Relaxed structures from a DFT study of a free-standing 1.78 nm thick (111) film of Ir (Fm-3m); 8 atomic layers, with 7.8 O atoms/nm² adsorbed in an ordered layer on the top face

They can include metastable forms, forms that only their symmetry keeps from distorting, and reference structures, such as a clean host or a free molecule. Many lattices were held, and may come from another functional.

A film (16 Ir and 1 O atoms), relaxed in PBEsol:
17
Lattice="4.0861 2.3591 0 -1.362 2.3591 0 0 0 30.6" pbc="T T F"
Ir 2.767 3.153 7.648
Ir 0.043 3.154 7.652
Ir -1.314 2.368 9.806
Ir 1.41 2.368 9.81
Ir 0.051 1.581 12.005
Ir 1.413 3.94 12.005
Ir 0.054 3.154 14.22
Ir 2.776 3.153 14.215
Ir -1.309 2.367 16.422
Ir 1.416 2.368 16.425
Ir 0.06 1.585 18.637
Ir 1.422 3.944 18.636
Ir 0.063 3.16 20.797
Ir 2.781 3.156 20.856
Ir 1.41 2.363 23.029
Ir 2.706 4.684 23.092
O 0.073 1.591 24.325

A film (16 Ir and 1 O atoms), relaxed in r2SCAN:
17
Lattice="4.0861 2.3591 0 -1.362 2.3591 0 0 0 30.6" pbc="T T F"
Ir 1.353 0.832 7.572
Ir 2.716 3.191 7.572
Ir -0.007 0.047 9.748
Ir 1.354 2.405 9.745
Ir -0.006 1.62 11.959
Ir 2.716 1.619 11.96
Ir 1.349 0.83 14.188
Ir 2.715 3.191 14.192
Ir -0.007 0.047 16.414
Ir 1.351 2.404 16.414
Ir 0.001 1.624 18.647
Ir 2.728 1.626 18.642
Ir 2.727 3.198 20.818
Ir 1.361 0.836 20.886
Ir 1.262 2.352 23.149
Ir 4.059 2.395 23.073
O 2.724 1.624 24.376

A film (16 Ir and 1 O atoms), relaxed in PBEsol:
17
Lattice="4.0861 2.3591 0 -1.362 2.3591 0 0 0 30.6" pbc="T T F"
Ir 1.288 0.753 7.658
Ir 2.647 3.11 7.656
Ir 1.282 2.322 9.818
Ir 4.005 2.322 9.816
Ir -0.085 1.533 12.018
Ir 2.639 1.533 12.013
Ir 1.278 0.747 14.227
Ir 2.636 3.104 14.229
Ir 1.28 2.321 16.434
Ir 4.001 2.32 16.437
Ir -0.093 1.529 18.65
Ir 2.632 1.529 18.661
Ir 1.27 0.743 20.802
Ir 2.622 3.096 20.87
Ir 3.992 2.314 23.041
Ir 1.36 2.368 23.129
O 1.224 0.716 24.332

A film (16 Ir and 1 O atoms), relaxed in r2SCAN:
17
Lattice="4.0861 2.3591 0 -1.362 2.3591 0 0 0 30.6" pbc="T T F"
Ir 1.283 0.75 7.596
Ir 2.643 3.108 7.595
Ir 1.279 2.32 9.772
Ir 4.001 2.319 9.77
Ir -0.087 1.532 11.986
Ir 2.637 1.532 11.983
Ir 1.278 0.748 14.212
Ir 2.636 3.104 14.216
Ir 1.281 2.322 16.435
Ir 4.003 2.32 16.443
Ir -0.097 1.526 18.665
Ir 2.631 1.529 18.682
Ir 1.262 0.738 20.829
Ir 2.613 3.091 20.912
Ir 4.007 2.323 23.092
Ir 1.375 2.376 23.201
O 1.235 0.723 24.399
